Relaxed surfaces of Bi2MnScO6 (P-1)

Miller indices refer to the conventional cell with roughly a = 5.6 Å, b = 5.8 Å, c = 7.7 Å, alpha = 90.0°, beta = 89.3°, gamma = 86.0°. A slab's termination, or an adsorbate's site, needn't be the most stable one. Unless it was free, the lattice is the bulk crystal's, which may come from another functional.

A (110) slab (24 Bi, 12 Mn, 72 O and 12 Sc atoms), relaxed in r2SCAN with the first 56 atoms held:
120
Lattice="7.7563 0 0 0.0205 15.5009 0 0 0 27.7979" pbc="T T F"
Bi 5.894 3.614 11.632
Bi 5.905 11.364 11.632
O 7.427 1.958 11.738
O 3.558 4.939 11.693
Bi 5.96 7.596 11.658
O 7.437 9.708 11.738
O 3.568 12.689 11.693
Bi 5.97 15.347 11.658
O 4.414 1.955 11.923
O 0.545 4.936 11.878
O 4.424 9.705 11.923
O 0.555 12.686 11.878
Bi 2.077 3.28 11.984
Bi 2.021 7.048 11.958
Bi 2.087 11.03 11.984
Bi 2.032 14.798 11.958
O 1.971 1.145 13.381
O 4.4 7.116 13.405
O 7.546 7.305 13.366
O 1.981 8.896 13.381
O 4.411 14.867 13.405
O 7.557 15.055 13.366
O 5.864 4.747 13.602
O 5.874 12.498 13.602
Mn 0.131 1.402 13.899
Sc 4.009 1.402 13.899
Sc 0.136 5.277 13.899
Mn 4.014 5.277 13.899
Mn 0.141 9.152 13.899
Sc 4.019 9.152 13.899
Sc 0.146 13.028 13.899
Mn 4.024 13.028 13.899
O 2.164 5.807 14.196
O 2.174 13.558 14.196
O 6.046 1.659 14.417
O 0.481 3.25 14.432
O 3.627 3.438 14.393
O 6.057 9.409 14.417
O 0.492 11 14.432
O 3.638 11.189 14.393
Bi 6.006 3.507 15.84
Bi 5.951 7.275 15.814
Bi 6.017 11.257 15.84
Bi 5.961 15.025 15.814
O 3.604 0.85 15.875
O 7.483 5.619 15.92
O 3.614 8.6 15.875
O 7.493 13.369 15.92
O 0.591 0.846 16.06
Bi 2.068 2.958 16.14
O 4.47 5.616 16.105
O 0.601 8.597 16.06
Bi 2.078 10.709 16.14
O 4.48 13.366 16.105
Bi 2.133 6.941 16.166
Bi 2.144 14.691 16.166
Bi 1.865 14.846 7.361
Bi 5.658 15.379 7.393
O 3.465 0.683 7.736
O 7.13 13.721 7.728
O 0.563 0.933 7.812
Bi 5.958 11.833 7.776
O 4.518 13.575 7.77
Bi 2.029 3.372 8.19
O 4.057 3.421 9.136
O 2 5.323 9.138
O 1.888 13.526 9.107
O 0.018 3.642 9.199
O 5.774 0.989 9.257
O 4.448 11.251 9.297
O 7.455 11.436 9.275
O 5.868 8.98 9.548
Sc 0.004 1.544 9.652
Mn 3.928 1.502 9.677
Sc 3.872 13.273 9.728
Mn 0.15 5.478 9.765
Sc 3.99 5.492 9.807
Sc 0.113 9.381 9.827
Mn 4.048 9.367 9.82
Mn 0.069 13.367 9.755
O 2.07 2.074 9.988
O 6.032 5.671 10.121
O 2.161 9.805 10.086
O 0.396 7.32 10.275
O 3.739 7.486 10.272
O 5.975 13.482 10.325
O 0.304 15.137 10.449
O 3.717 15.275 10.411
O 7.733 3.168 17.348
O 4.322 3.03 17.385
O 2.063 4.823 17.474
O 4.3 10.819 17.526
O 7.642 10.985 17.523
O 5.878 8.499 17.711
O 2.006 12.634 17.677
O 5.948 0.731 17.809
Mn 0.213 4.938 18.042
Sc 0.169 8.924 17.971
Mn 3.99 8.938 17.979
Mn 0.131 12.827 18.033
Sc 4.048 12.812 17.99
Sc 0.256 1.26 18.145
Mn 4.089 1.302 18.121
Sc 4.166 5.032 18.07
O 2.171 9.325 18.25
O 2.242 1.816 18.54
O 0.583 6.869 18.523
O 3.591 7.055 18.501
O 0.264 14.663 18.598
O 6.15 4.778 18.69
O 6.038 12.982 18.659
O 3.981 14.884 18.662
Bi 6.009 14.934 19.608
O 7.453 1.871 19.985
O 3.52 4.73 20.028
Bi 2.08 6.472 20.022
O 4.552 2.122 20.061
O 0.908 4.585 20.071
Bi 2.38 2.925 20.405
Bi 6.173 3.46 20.436

A (010) slab (8 Bi, 4 Mn, 24 O and 4 Sc atoms), relaxed in r2SCAN with the first 16 atoms held:
40
Lattice="5.5583 0 0 0.0786 7.7559 0 0 0 26.0521" pbc="T T F"
Bi 2.141 1.907 11.33
O 4.364 5.672 11.369
Mn 4.918 3.816 11.572
Sc 4.957 7.694 11.572
O 5.472 1.96 11.775
Bi 2.135 5.724 11.814
O 3.137 0.364 12.646
O 3.031 3.379 12.771
O 0.202 4.194 13.282
O 0.329 7.339 13.449
Bi 4.603 1.826 14.183
O 2.492 5.827 14.34
Sc 1.912 3.795 14.488
Mn 1.951 7.673 14.488
O 1.332 1.763 14.636
Bi 4.779 5.764 14.793
O 0.479 4.009 7.726
O 0.653 7.518 7.77
Bi 5.17 2.049 8.234
O 2.865 5.88 8.389
Sc 2.203 3.972 8.737
Mn 2.243 7.679 8.725
O 1.688 1.845 8.803
Bi 5.094 5.973 8.857
O 3.872 0.255 9.662
O 4.073 3.335 9.807
O 1.299 4.207 10.465
O 1.14 7.268 10.514
O 3.549 0.26 15.514
O 3.623 3.387 15.515
O 0.724 4.182 16.355
O 0.772 7.101 16.443
Bi 1.834 1.943 17.199
O 3.997 5.664 17.191
Sc 4.447 0.034 17.304
Mn 4.544 3.748 17.306
O 5.184 1.94 17.618
Bi 1.922 5.794 17.845
O 2.721 0.092 18.309
O 2.973 3.517 18.252
